Relaxed point defects in PAc (R-3m)

Each is one defect in a periodic cell, named by the atoms that it adds and removes. Nearby atoms may have rearranged, and its site needn't be the most stable one. Unless it was free, the lattice is the bulk crystal's, which may come from another functional.

One interstitial Ac atom (Ac37P36, charge +2, atomic moments summing to 0.3 μB), loosely relaxed in r2SCAN:
73
Lattice="-8.8849 0 0 -4.4425 -7.6946 0 -4.4425 -2.5649 33.2697" pbc="T T T"
P -13.318 -7.682 0.025
P -6.682 -3.85 -0.001
Ac -11.104 -6.412 1.731
Ac -6.683 -6.414 1.737
Ac -8.895 -2.576 1.743
Ac -4.444 -2.563 1.664
P -4.413 -5.099 3.585
P -6.622 -1.259 3.593
P -2.233 -1.277 3.617
P -8.852 -5.096 3.817
Ac -8.901 -7.8 5.334
Ac -13.342 -7.705 5.344
Ac -11.217 -3.796 5.332
Ac -6.525 -3.763 5.346
P -11.26 -6.474 7.345
P -6.418 -6.342 7.367
P -4.365 -2.499 7.405
P -8.731 -2.398 7.369
Ac -8.891 -5.145 7.875
Ac -13.334 -7.709 9.396
Ac -11.352 -3.74 9.55
Ac -6.413 -3.715 9.482
Ac -8.902 -7.964 9.564
P -8.874 -5.123 10.937
P -2.203 -1.277 11.209
P -4.435 -5.128 11.271
P -6.66 -1.279 11.258
Ac -11.108 -6.418 13.095
Ac -6.683 -6.42 13.088
Ac -8.897 -2.588 13.091
Ac -4.452 -2.576 13.189
P -13.327 -7.696 14.792
P -6.689 -3.863 14.826
P -8.88 -7.683 14.857
P -11.087 -3.853 14.855
Ac -13.345 -5.149 16.724
Ac -8.895 -5.144 16.729
Ac -11.113 -1.289 16.73
Ac -6.685 -1.293 16.724
P -11.117 -6.42 18.486
P -6.663 -6.417 18.497
P -8.887 -2.57 18.494
P -4.448 -2.571 18.469
Ac -13.339 -7.708 20.342
Ac -8.9 -7.715 20.338
Ac -11.127 -3.855 20.34
Ac -6.673 -3.854 20.343
P -15.558 -8.984 22.149
P -11.115 -8.982 22.149
P -13.335 -5.14 22.147
P -8.897 -5.14 22.135
Ac -11.115 -6.42 23.981
Ac -6.683 -6.42 23.977
Ac -8.898 -2.583 23.976
Ac -4.455 -2.577 23.976
P -13.329 -7.695 25.88
P -8.883 -7.694 25.884
P -11.104 -3.845 25.882
P -6.666 -3.848 25.884
Ac -11.131 -6.43 27.743
Ac -6.686 -6.434 27.748
Ac -8.912 -2.582 27.748
Ac -4.466 -2.586 27.741
P -15.566 -8.984 29.618
P -11.103 -8.98 29.612
P -13.331 -5.124 29.613
P -8.889 -5.129 29.623
Ac -13.342 -7.705 31.366
Ac -8.905 -7.702 31.385
Ac -11.122 -3.863 31.383
Ac -6.676 -3.857 31.378
P -13.317 -10.231 33.251
P -15.521 -6.409 33.256

P in place of one Ac atom (Ac35P37, charge +2), relaxed in r2SCAN:
72
Lattice="-8.8849 0 0 -4.4425 -7.6946 0 -4.4425 -2.5649 33.2697" pbc="T T T"
P -8.814 -7.691 0.059
P -13.236 -7.637 0.052
P -11.067 -3.787 0.062
P -6.624 -3.816 0.087
Ac -4.35 -2.521 1.688
Ac -10.988 -6.351 1.759
Ac -6.61 -6.424 1.828
Ac -8.87 -2.507 1.83
P -2.317 -1.318 3.509
P -8.724 -5.025 3.654
P -4.219 -5.454 4.003
P -6.854 -0.912 4.015
P -12.074 -6.953 5.105
Ac -8.579 -7.643 5.491
Ac -10.919 -3.575 5.497
Ac -6.668 -3.836 5.753
P -11.227 -6.462 6.968
P -4.396 -2.532 7.354
P -6.862 -6.31 7.549
P -8.899 -2.792 7.551
Ac -13.499 -7.802 9.08
Ac -8.943 -7.803 9.379
Ac -11.228 -3.857 9.376
Ac -6.784 -3.923 9.503
P -4.484 -5.248 11.086
P -6.783 -1.264 11.087
P -2.281 -1.316 11.051
P -9.008 -5.202 11.153
Ac -11.214 -6.479 12.978
Ac -6.736 -6.469 12.995
Ac -8.969 -2.615 12.995
Ac -4.523 -2.626 13.003
P -8.941 -7.754 14.772
P -13.405 -7.748 14.802
P -11.179 -3.872 14.777
P -6.724 -3.882 14.754
Ac -8.943 -5.176 16.631
Ac -4.505 -5.174 16.638
Ac -6.723 -1.325 16.643
Ac -2.288 -1.325 16.642
P -11.151 -6.439 18.442
P -6.715 -6.44 18.455
P -8.934 -2.605 18.453
P -4.491 -2.603 18.466
Ac -13.358 -7.722 20.279
Ac -8.927 -7.72 20.281
Ac -11.142 -3.878 20.286
Ac -6.704 -3.872 20.279
P -15.576 -8.995 22.125
P -11.137 -8.997 22.134
P -13.359 -5.156 22.13
P -8.91 -5.153 22.137
Ac -11.126 -6.423 23.93
Ac -6.681 -6.429 23.938
Ac -8.906 -2.579 23.934
Ac -4.458 -2.582 23.928
P -13.316 -7.692 25.892
P -8.876 -7.696 25.891
P -11.098 -3.844 25.894
P -6.655 -3.844 25.897
Ac -11.107 -6.424 27.729
Ac -6.664 -6.427 27.731
Ac -8.89 -2.574 27.733
Ac -4.44 -2.575 27.724
P -8.845 -5.108 29.649
P -15.514 -8.956 29.664
P -11.074 -8.953 29.651
P -13.289 -5.118 29.65
Ac -13.293 -7.685 31.385
Ac -8.868 -7.688 31.394
Ac -11.084 -3.845 31.396
Ac -6.624 -3.833 31.376

P in place of one Ac atom (Ac35P37, charge -2), loosely relaxed in r2SCAN:
72
Lattice="-8.8849 0 0 -4.4425 -7.6946 0 -4.4425 -2.5649 33.2697" pbc="T T T"
Ac -4.421 -2.486 1.795
Ac -11.116 -6.354 1.88
Ac -6.609 -6.355 1.903
Ac -8.868 -2.427 1.933
P -4.432 -4.967 3.561
P -6.537 -1.26 3.588
P -2.326 -1.237 3.575
P -8.875 -5.056 3.684
Ac -8.903 -7.657 5.405
Ac -6.606 -3.729 5.439
Ac -11.114 -3.703 5.455
P -13.345 -6.869 6.225
P -6.347 -6.363 7.314
P -11.437 -6.32 7.278
P -4.445 -2.462 7.397
P -8.877 -2.965 7.602
Ac -13.308 -7.957 9.216
Ac -8.872 -7.761 9.337
Ac -11.152 -3.938 9.342
Ac -6.604 -3.946 9.351
P -8.886 -5.212 11.139
P -6.588 -1.339 11.098
P -2.271 -1.32 11.11
P -4.431 -5.266 11.201
Ac -11.103 -6.489 12.974
Ac -6.654 -6.488 12.97
Ac -4.431 -2.657 12.979
Ac -8.873 -2.622 12.964
P -13.327 -7.773 14.792
P -8.877 -7.765 14.831
P -11.088 -3.908 14.796
P -6.676 -3.903 14.791
Ac -13.323 -5.174 16.614
Ac -8.881 -5.178 16.606
Ac -11.102 -1.333 16.615
Ac -6.665 -1.337 16.615
P -11.114 -6.462 18.448
P -4.448 -2.619 18.444
P -6.663 -6.464 18.463
P -8.886 -2.616 18.475
Ac -13.33 -7.722 20.262
Ac -8.887 -7.722 20.265
Ac -11.114 -3.876 20.264
Ac -6.667 -3.875 20.263
P -15.563 -9.014 22.108
P -11.115 -9.015 22.121
P -13.337 -5.166 22.12
P -8.9 -5.167 22.104
Ac -11.118 -6.424 23.941
Ac -6.677 -6.426 23.935
Ac -8.898 -2.58 23.939
Ac -4.452 -2.582 23.942
P -13.336 -7.698 25.849
P -8.89 -7.694 25.848
P -6.677 -3.854 25.837
P -11.106 -3.854 25.852
Ac -11.103 -6.396 27.78
Ac -6.66 -6.395 27.783
Ac -4.442 -2.55 27.777
Ac -8.881 -2.545 27.784
P -15.568 -8.966 29.568
P -11.101 -8.967 29.577
P -13.335 -5.102 29.578
P -8.893 -5.112 29.595
Ac -13.315 -7.655 31.465
Ac -8.874 -7.644 31.478
Ac -11.094 -3.806 31.471
Ac -6.652 -3.801 31.458
P -13.331 -10.187 33.214
P -15.507 -6.39 33.226
P -11.139 -6.381 33.214
P -8.884 -10.218 33.265

P in place of one Ac atom (Ac35P37, charge +3, atomic moments summing to 0.5 μB), loosely relaxed in r2SCAN:
72
Lattice="-8.8849 0 0 -4.4425 -7.6946 0 -4.4425 -2.5649 33.2697" pbc="T T T"
P -8.805 -7.685 0.06
P -13.23 -7.636 0.066
P -11.052 -3.785 0.056
P -6.612 -3.812 0.088
Ac -4.336 -2.521 1.648
Ac -10.99 -6.351 1.724
Ac -6.609 -6.419 1.802
Ac -8.863 -2.515 1.803
P -2.32 -1.324 3.539
P -8.696 -5.011 3.672
P -4.223 -5.47 4.017
P -6.867 -0.908 4.023
P -12.062 -6.95 5.105
Ac -8.595 -7.62 5.458
Ac -10.902 -3.61 5.465
Ac -6.601 -3.795 5.697
P -11.261 -6.49 6.988
P -4.331 -2.493 7.342
P -6.904 -6.209 7.56
P -8.835 -2.878 7.564
Ac -13.52 -7.815 9.145
Ac -8.966 -7.802 9.403
Ac -11.241 -3.877 9.392
Ac -6.749 -3.901 9.569
P -2.292 -1.326 11.04
P -4.476 -5.28 11.081
P -9.003 -5.19 11.141
P -6.812 -1.236 11.07
Ac -11.209 -6.486 13.02
Ac -6.749 -6.487 13.028
Ac -8.982 -2.611 13.041
Ac -4.529 -2.617 13.041
P -6.724 -3.888 14.737
P -8.945 -7.755 14.772
P -13.411 -7.737 14.801
P -11.194 -3.875 14.758
Ac -8.958 -5.167 16.662
Ac -4.509 -5.171 16.675
Ac -6.735 -1.334 16.662
Ac -2.29 -1.34 16.671
P -11.153 -6.447 18.438
P -6.726 -6.442 18.435
P -8.933 -2.603 18.45
P -4.501 -2.593 18.458
Ac -13.377 -7.719 20.297
Ac -8.926 -7.725 20.303
Ac -11.157 -3.878 20.293
Ac -6.704 -3.885 20.295
P -15.576 -9 22.124
P -11.144 -8.996 22.118
P -13.356 -5.155 22.124
P -8.921 -5.148 22.122
Ac -11.128 -6.428 23.936
Ac -6.692 -6.425 23.931
Ac -8.907 -2.586 23.938
Ac -4.47 -2.582 23.928
P -13.324 -7.694 25.883
P -8.872 -7.698 25.881
P -11.101 -3.84 25.885
P -6.653 -3.845 25.887
Ac -11.104 -6.425 27.707
Ac -6.668 -6.422 27.719
Ac -8.884 -2.582 27.718
Ac -4.444 -2.577 27.711
P -11.07 -8.948 29.645
P -13.281 -5.12 29.643
P -15.507 -8.954 29.65
P -8.847 -5.11 29.654
Ac -6.619 -3.83 31.344
Ac -13.293 -7.689 31.359
Ac -8.859 -7.7 31.375
Ac -11.089 -3.837 31.375

P in place of one Ac atom (Ac35P37, charge +1, atomic moments summing to 0.5 μB), loosely relaxed in r2SCAN:
72
Lattice="-8.8849 0 0 -4.4425 -7.6946 0 -4.4425 -2.5649 33.2697" pbc="T T T"
P -13.24 -7.646 0.045
P -11.072 -3.782 0.057
P -6.621 -3.822 0.081
P -4.373 -0.007 0.056
Ac -11.006 -6.354 1.832
Ac -4.354 -2.527 1.763
Ac -6.587 -6.421 1.863
Ac -8.852 -2.494 1.867
P -2.296 -1.316 3.515
P -8.733 -5.039 3.654
P -4.215 -5.398 3.944
P -6.793 -0.937 3.956
P -12.302 -7.087 5.173
Ac -8.624 -7.654 5.477
Ac -10.95 -3.624 5.478
Ac -6.667 -3.839 5.729
P -11.184 -6.448 6.959
P -4.412 -2.546 7.376
P -6.865 -6.319 7.548
P -8.905 -2.79 7.55
Ac -13.46 -7.773 8.991
Ac -8.946 -7.775 9.343
Ac -11.208 -3.866 9.34
Ac -6.777 -3.919 9.459
P -2.279 -1.314 11.032
P -4.48 -5.233 11.094
P -6.771 -1.271 11.089
P -8.994 -5.192 11.165
Ac -11.206 -6.479 12.948
Ac -6.726 -6.473 12.956
Ac -8.964 -2.594 12.96
Ac -4.514 -2.607 12.971
P -13.403 -7.74 14.799
P -8.934 -7.748 14.776
P -11.178 -3.87 14.771
P -6.723 -3.884 14.752
Ac -8.945 -5.167 16.613
Ac -4.496 -5.168 16.621
Ac -6.722 -1.316 16.615
Ac -2.28 -1.322 16.623
P -11.151 -6.444 18.445
P -6.714 -6.437 18.451
P -8.926 -2.599 18.454
P -4.496 -2.597 18.461
Ac -13.362 -7.716 20.282
Ac -8.923 -7.715 20.281
Ac -11.143 -3.876 20.276
Ac -6.704 -3.875 20.28
P -15.578 -9 22.123
P -11.137 -8.999 22.129
P -8.917 -5.15 22.136
P -13.357 -5.15 22.133
Ac -11.129 -6.431 23.941
Ac -6.686 -6.433 23.944
Ac -8.909 -2.578 23.946
Ac -4.461 -2.577 23.944
P -13.315 -7.69 25.893
P -8.875 -7.691 25.89
P -11.096 -3.845 25.891
P -6.652 -3.844 25.894
Ac -11.095 -6.418 27.766
Ac -6.658 -6.421 27.764
Ac -8.879 -2.571 27.763
Ac -4.431 -2.568 27.757
P -11.08 -8.954 29.648
P -13.292 -5.123 29.644
P -15.513 -8.96 29.662
P -8.845 -5.111 29.651
Ac -13.291 -7.682 31.439
Ac -8.86 -7.689 31.431
Ac -11.082 -3.84 31.431
Ac -6.613 -3.824 31.42

Ac in place of one P atom (Ac37P35, charge +2), relaxed in r2SCAN:
72
Lattice="-8.8849 0 0 -4.4425 -7.6946 0 -4.4425 -2.5649 33.2697" pbc="T T T"
P -6.681 -3.861 0.012
P -8.89 -0.019 0.027
Ac -11.077 -6.408 1.908
Ac -6.654 -6.409 1.915
Ac -8.866 -2.563 1.914
Ac -4.423 -2.559 1.902
P -4.43 -5.141 3.649
P -8.879 -5.141 3.67
P -6.648 -1.29 3.662
P -2.219 -1.293 3.668
Ac -13.299 -7.682 5.542
Ac -8.857 -7.682 5.549
Ac -11.08 -3.836 5.549
Ac -6.633 -3.836 5.546
P -11.107 -6.428 7.4
P -6.657 -6.428 7.398
P -8.881 -2.58 7.394
P -4.441 -2.582 7.399
Ac -13.323 -7.715 9.323
Ac -8.883 -7.714 9.319
Ac -11.104 -3.868 9.321
Ac -6.66 -3.867 9.321
P -8.882 -5.15 11.136
P -4.437 -5.147 11.141
P -6.653 -1.3 11.14
P -2.222 -1.302 11.138
Ac -8.883 -2.587 12.947
Ac -11.1 -6.434 12.957
Ac -6.662 -6.435 12.953
Ac -4.438 -2.588 12.961
P -13.334 -7.722 14.785
P -8.885 -7.719 14.815
P -11.097 -3.869 14.805
P -6.677 -3.875 14.793
Ac -13.327 -5.16 16.564
Ac -8.884 -5.154 16.587
Ac -11.092 -1.31 16.578
Ac -6.676 -1.313 16.573
P -11.142 -6.45 18.447
P -4.461 -2.606 18.418
P -6.646 -6.435 18.483
P -8.894 -2.602 18.504
Ac -8.892 -7.747 20.11
Ac -13.335 -7.725 20.235
Ac -11.136 -3.877 20.198
Ac -6.643 -3.873 20.194
P -8.906 -5.104 22
P -15.592 -9.052 22.064
P -11.132 -9.04 22.12
P -13.318 -5.225 22.4
Ac -10.82 -6.529 23.716
Ac -6.963 -6.534 23.716
Ac -8.899 -2.605 23.837
Ac -4.468 -2.432 23.819
Ac -13.345 -5.422 25.513
P -8.824 -7.757 25.899
P -11.012 -3.891 25.921
P -6.853 -3.935 25.885
Ac -8.88 -2.553 27.909
Ac -4.437 -2.486 27.901
Ac -10.908 -6.416 28.01
Ac -6.873 -6.428 28
P -13.329 -5.208 29.421
P -15.575 -9.006 29.647
P -11.104 -9.006 29.625
P -8.892 -5.096 29.708
Ac -13.316 -7.697 31.516
Ac -6.629 -3.836 31.55
Ac -8.875 -7.708 31.598
Ac -11.117 -3.837 31.556
P -8.882 -2.59 33.241
P -15.531 -6.42 33.266

Ac in place of one P atom (Ac37P35, charge +4), relaxed in r2SCAN:
72
Lattice="-8.8849 0 0 -4.4425 -7.6946 0 -4.4425 -2.5649 33.2697" pbc="T T T"
P -8.888 -0.027 0.01
Ac -11.066 -6.407 1.945
Ac -6.646 -6.409 1.945
Ac -8.857 -2.558 1.941
Ac -4.413 -2.552 1.937
P -4.432 -5.143 3.638
P -8.873 -5.139 3.659
P -6.649 -1.294 3.656
P -2.217 -1.294 3.655
Ac -13.29 -7.678 5.552
Ac -8.847 -7.679 5.558
Ac -11.071 -3.832 5.556
Ac -6.622 -3.833 5.555
P -11.102 -6.421 7.398
P -6.654 -6.422 7.399
P -8.877 -2.576 7.395
P -4.435 -2.576 7.399
Ac -13.304 -7.69 9.301
Ac -8.86 -7.69 9.3
Ac -11.083 -3.841 9.302
Ac -6.638 -3.842 9.303
P -8.872 -5.139 11.144
P -6.649 -1.288 11.145
P -2.211 -1.288 11.149
P -4.429 -5.138 11.152
Ac -11.078 -6.407 12.914
Ac -6.643 -6.405 12.913
Ac -8.86 -2.562 12.909
Ac -4.42 -2.559 12.916
P -13.324 -7.712 14.805
P -8.883 -7.714 14.828
P -11.099 -3.862 14.813
P -6.668 -3.862 14.814
Ac -13.309 -5.133 16.519
Ac -8.864 -5.128 16.522
Ac -11.076 -1.279 16.516
Ac -6.655 -1.282 16.517
P -11.148 -6.442 18.489
P -6.654 -6.438 18.486
P -8.898 -2.608 18.511
P -4.456 -2.604 18.456
Ac -8.883 -7.726 20.063
Ac -11.109 -3.842 20.126
Ac -6.641 -3.848 20.139
Ac -13.326 -7.714 20.193
P -8.906 -5.091 22.01
P -15.609 -9.053 22.103
P -11.128 -9.048 22.113
P -13.38 -5.309 22.498
Ac -10.838 -6.488 23.675
Ac -6.992 -6.525 23.71
Ac -8.9 -2.576 23.819
Ac -4.471 -2.484 23.818
Ac -13.374 -5.475 25.78
P -8.932 -7.795 25.875
P -6.874 -3.971 25.871
P -11.035 -3.936 25.876
Ac -8.885 -2.561 27.931
Ac -4.452 -2.496 27.926
Ac -6.948 -6.492 28.028
Ac -10.861 -6.461 28.06
P -13.373 -5.282 29.296
P -15.594 -9.042 29.632
P -11.116 -9.038 29.626
P -8.897 -5.089 29.723
Ac -13.316 -7.7 31.546
Ac -11.103 -3.838 31.607
Ac -6.626 -3.845 31.592
Ac -8.872 -7.713 31.661
P -8.889 -2.599 33.226
P -15.533 -6.433 33.257
P -11.134 -6.437 33.254

Ac in place of one P atom (Ac37P35, charge +6), loosely relaxed in r2SCAN:
72
Lattice="-8.8849 0 0 -4.4425 -7.6946 0 -4.4425 -2.5649 33.2697" pbc="T T T"
P -8.907 -7.695 0.024
P -11.115 -3.871 0.023
P -6.706 -3.874 0.018
P -0.024 -0.014 0.039
Ac -4.49 -2.603 1.563
Ac -11.164 -6.455 1.653
Ac -6.703 -6.449 1.664
Ac -8.929 -2.598 1.665
P -4.464 -5.178 3.621
P -6.717 -1.282 3.627
P -2.212 -1.28 3.661
P -8.872 -5.112 3.87
Ac -8.947 -7.954 5.175
Ac -11.363 -3.782 5.196
Ac -6.459 -3.743 5.232
Ac -13.38 -7.736 5.478
Ac -8.883 -5.14 6.865
P -4.337 -2.466 7.459
P -11.224 -6.433 7.561
P -6.469 -6.319 7.624
P -8.757 -2.455 7.659
Ac -11.237 -3.667 9.443
Ac -6.339 -3.639 9.391
Ac -8.81 -7.849 9.46
Ac -13.279 -7.653 9.591
P -6.574 -1.212 11.239
P -2.198 -1.243 11.222
P -4.367 -5.067 11.253
Ac -4.411 -2.541 13.214
Ac -11.183 -6.445 13.284
Ac -6.555 -6.419 13.28
Ac -8.843 -2.476 13.275
P -8.842 -7.622 14.809
P -11.032 -3.825 14.814
P -6.646 -3.825 14.829
P -13.312 -7.691 14.905
Ac -8.884 -5.135 16.819
Ac -15.569 -8.989 16.86
Ac -11.089 -8.991 16.869
Ac -13.329 -5.12 16.869
P -11.088 -6.398 18.506
P -6.643 -6.403 18.503
P -4.427 -2.56 18.519
P -8.87 -2.545 18.498
Ac -13.339 -7.711 20.427
Ac -8.898 -7.706 20.435
Ac -11.113 -3.865 20.438
Ac -6.685 -3.865 20.439
P -15.546 -8.976 22.17
P -11.104 -8.979 22.167
P -13.327 -5.128 22.165
P -8.884 -5.134 22.175
Ac -11.131 -6.434 24.025
Ac -6.681 -6.433 24.025
Ac -8.906 -2.582 24.023
Ac -4.463 -2.585 24.018
P -13.338 -7.703 25.91
P -8.896 -7.701 25.903
P -11.115 -3.858 25.904
P -6.674 -3.855 25.905
Ac -11.152 -6.451 27.749
Ac -6.712 -6.45 27.75
Ac -4.487 -2.601 27.743
Ac -8.932 -2.604 27.75
P -15.576 -8.996 29.635
P -11.129 -8.997 29.635
P -13.352 -5.146 29.634
P -8.91 -5.145 29.649
Ac -13.374 -7.732 31.329
Ac -8.932 -7.739 31.326
Ac -11.16 -3.883 31.327
Ac -6.702 -3.883 31.325

Ac in place of one P atom (Ac37P35, charge -2), relaxed in r2SCAN:
72
Lattice="-8.8849 0 0 -4.4425 -7.6946 0 -4.4425 -2.5649 33.2697" pbc="T T T"
P -11.082 -3.879 0.02
P -6.679 -3.879 0.022
P -8.889 -0.032 0.048
P -4.448 -0.021 0.009
Ac -11.101 -6.438 1.838
Ac -6.678 -6.444 1.835
Ac -8.892 -2.59 1.84
Ac -4.452 -2.587 1.822
P -8.875 -5.141 3.684
P -4.434 -5.137 3.676
P -6.646 -1.298 3.681
P -2.212 -1.298 3.681
Ac -13.328 -7.709 5.48
Ac -8.885 -7.708 5.482
Ac -11.106 -3.866 5.481
Ac -6.661 -3.864 5.488
P -11.097 -6.428 7.403
P -6.645 -6.426 7.409
P -8.871 -2.572 7.407
P -4.432 -2.577 7.402
Ac -13.304 -7.714 9.317
Ac -8.865 -7.712 9.311
Ac -11.082 -3.867 9.309
Ac -6.642 -3.866 9.311
P -8.865 -5.13 11.122
P -4.421 -5.123 11.131
P -6.637 -1.282 11.132
P -2.206 -1.284 11.119
Ac -11.095 -6.433 12.967
Ac -6.646 -6.437 12.97
Ac -8.873 -2.583 12.967
Ac -4.427 -2.585 12.972
P -13.317 -7.702 14.769
P -8.875 -7.691 14.785
P -6.66 -3.853 14.765
P -11.091 -3.847 14.783
Ac -13.323 -5.147 16.595
Ac -8.879 -5.145 16.601
Ac -11.099 -1.3 16.598
Ac -6.657 -1.306 16.601
P -11.12 -6.42 18.425
P -6.658 -6.413 18.443
P -4.446 -2.58 18.417
P -8.886 -2.568 18.451
Ac -13.33 -7.697 20.227
Ac -8.89 -7.712 20.165
Ac -11.122 -3.848 20.207
Ac -6.646 -3.848 20.207
P -8.908 -5.103 22.035
P -15.575 -8.999 22.075
P -11.121 -9.012 22.088
P -13.333 -5.171 22.227
Ac -10.936 -6.43 23.743
Ac -6.843 -6.409 23.743
Ac -8.892 -2.546 23.822
Ac -4.451 -2.491 23.839
P -8.867 -7.771 25.827
P -11.028 -3.908 25.831
P -6.808 -3.911 25.806
Ac -13.354 -5.477 26.336
Ac -8.895 -2.592 27.892
Ac -4.468 -2.445 27.947
Ac -6.992 -6.557 28.03
Ac -10.804 -6.547 28.025
P -13.323 -5.188 29.432
P -15.56 -9.052 29.667
P -11.126 -9.064 29.654
P -8.9 -5.091 29.742
Ac -13.343 -7.723 31.448
Ac -11.141 -3.882 31.498
Ac -6.64 -3.878 31.5
Ac -8.901 -7.735 31.573

Ac in place of one P atom (Ac37P35, charge -4), relaxed in r2SCAN:
72
Lattice="-8.8849 0 0 -4.4425 -7.6946 0 -4.4425 -2.5649 33.2697" pbc="T T T"
P -11.082 -3.878 0.017
P -6.681 -3.885 0.032
P -4.45 -0.02 0.017
P -8.888 -0.033 0.062
Ac -11.1 -6.439 1.829
Ac -6.671 -6.445 1.829
Ac -8.891 -2.596 1.825
Ac -4.448 -2.593 1.812
P -8.87 -5.14 3.693
P -4.429 -5.136 3.679
P -6.636 -1.292 3.68
P -2.205 -1.298 3.685
Ac -13.319 -7.716 5.475
Ac -8.876 -7.717 5.478
Ac -11.096 -3.869 5.479
Ac -6.652 -3.869 5.479
P -11.083 -6.419 7.4
P -6.637 -6.417 7.398
P -8.862 -2.569 7.397
P -4.421 -2.57 7.401
Ac -13.309 -7.698 9.326
Ac -8.867 -7.699 9.328
Ac -11.088 -3.85 9.326
Ac -6.645 -3.852 9.326
P -8.857 -5.122 11.113
P -4.413 -5.123 11.115
P -6.634 -1.277 11.114
P -2.192 -1.275 11.114
Ac -11.099 -6.424 12.988
Ac -6.654 -6.422 12.991
Ac -8.876 -2.575 12.99
Ac -4.435 -2.576 12.989
P -13.311 -7.698 14.763
P -8.87 -7.699 14.763
P -11.091 -3.851 14.763
P -6.652 -3.85 14.765
Ac -13.326 -5.141 16.613
Ac -8.884 -5.141 16.618
Ac -11.103 -1.295 16.617
Ac -6.664 -1.295 16.617
P -11.117 -6.421 18.429
P -6.658 -6.422 18.426
P -8.882 -2.577 18.427
P -4.438 -2.578 18.417
Ac -13.331 -7.703 20.226
Ac -8.894 -7.712 20.164
Ac -6.646 -3.853 20.207
Ac -11.123 -3.848 20.204
P -8.897 -5.1 22.04
P -15.579 -8.998 22.089
P -11.122 -9.018 22.081
P -13.33 -5.17 22.195
Ac -10.94 -6.433 23.718
Ac -6.83 -6.413 23.726
Ac -8.884 -2.559 23.802
Ac -4.441 -2.514 23.819
P -8.883 -7.769 25.817
P -11.055 -3.93 25.845
P -6.817 -3.902 25.826
Ac -13.379 -5.497 26.341
Ac -8.9 -2.602 27.909
Ac -4.473 -2.435 27.947
Ac -7.022 -6.574 28.019
Ac -10.805 -6.537 28.035
P -13.333 -5.186 29.434
P -15.566 -9.062 29.681
P -11.141 -9.068 29.662
P -8.898 -5.103 29.759
Ac -13.343 -7.725 31.445
Ac -11.141 -3.881 31.501
Ac -6.644 -3.873 31.5
Ac -8.907 -7.737 31.553

Ac in place of one P atom (Ac37P35, charge +3, atomic moments summing to 0.3 μB), relaxed in r2SCAN:
72
Lattice="-8.8849 0 0 -4.4425 -7.6946 0 -4.4425 -2.5649 33.2697" pbc="T T T"
P -8.889 -0.023 0.014
Ac -11.075 -6.405 1.925
Ac -6.649 -6.407 1.93
Ac -8.861 -2.563 1.93
Ac -4.419 -2.56 1.921
P -4.434 -5.145 3.644
P -8.878 -5.143 3.662
P -6.65 -1.292 3.656
P -2.22 -1.294 3.658
Ac -13.297 -7.684 5.548
Ac -8.855 -7.684 5.556
Ac -11.078 -3.837 5.552
Ac -6.631 -3.837 5.551
P -11.108 -6.429 7.401
P -6.659 -6.43 7.401
P -8.883 -2.583 7.396
P -4.441 -2.585 7.401
Ac -13.318 -7.712 9.316
Ac -8.878 -7.711 9.312
Ac -11.097 -3.863 9.315
Ac -6.655 -3.863 9.315
P -8.88 -5.152 11.144
P -4.437 -5.149 11.148
P -6.654 -1.301 11.147
P -2.221 -1.301 11.145
Ac -11.094 -6.427 12.936
Ac -6.655 -6.429 12.935
Ac -8.876 -2.581 12.928
Ac -4.432 -2.582 12.939
P -13.331 -7.722 14.796
P -8.887 -7.722 14.822
P -11.099 -3.869 14.81
P -6.675 -3.873 14.804
Ac -13.319 -5.151 16.542
Ac -11.087 -1.299 16.55
Ac -6.668 -1.302 16.547
Ac -8.878 -5.146 16.558
P -4.46 -2.606 18.434
P -11.144 -6.448 18.467
P -6.649 -6.435 18.487
P -8.898 -2.607 18.51
Ac -8.887 -7.739 20.088
Ac -13.329 -7.722 20.222
Ac -11.127 -3.862 20.169
Ac -6.64 -3.86 20.174
P -8.905 -5.095 22.003
P -15.595 -9.049 22.08
P -11.128 -9.039 22.114
P -13.34 -5.254 22.445
Ac -10.82 -6.514 23.704
Ac -6.976 -6.53 23.71
Ac -8.897 -2.588 23.832
Ac -4.469 -2.443 23.819
Ac -13.355 -5.44 25.587
P -8.866 -7.767 25.893
P -11.022 -3.9 25.902
P -6.855 -3.937 25.879
Ac -8.877 -2.553 27.925
Ac -4.439 -2.488 27.914
Ac -10.893 -6.43 28.029
Ac -6.889 -6.442 28.006
P -13.345 -5.231 29.38
P -15.579 -9.011 29.633
P -11.106 -9.012 29.625
P -8.89 -5.091 29.707
Ac -13.314 -7.698 31.534
Ac -8.87 -7.707 31.631
Ac -11.108 -3.83 31.579
Ac -6.627 -3.834 31.568
P -8.886 -2.596 33.236
P -15.531 -6.421 33.258
P -11.127 -6.427 33.263
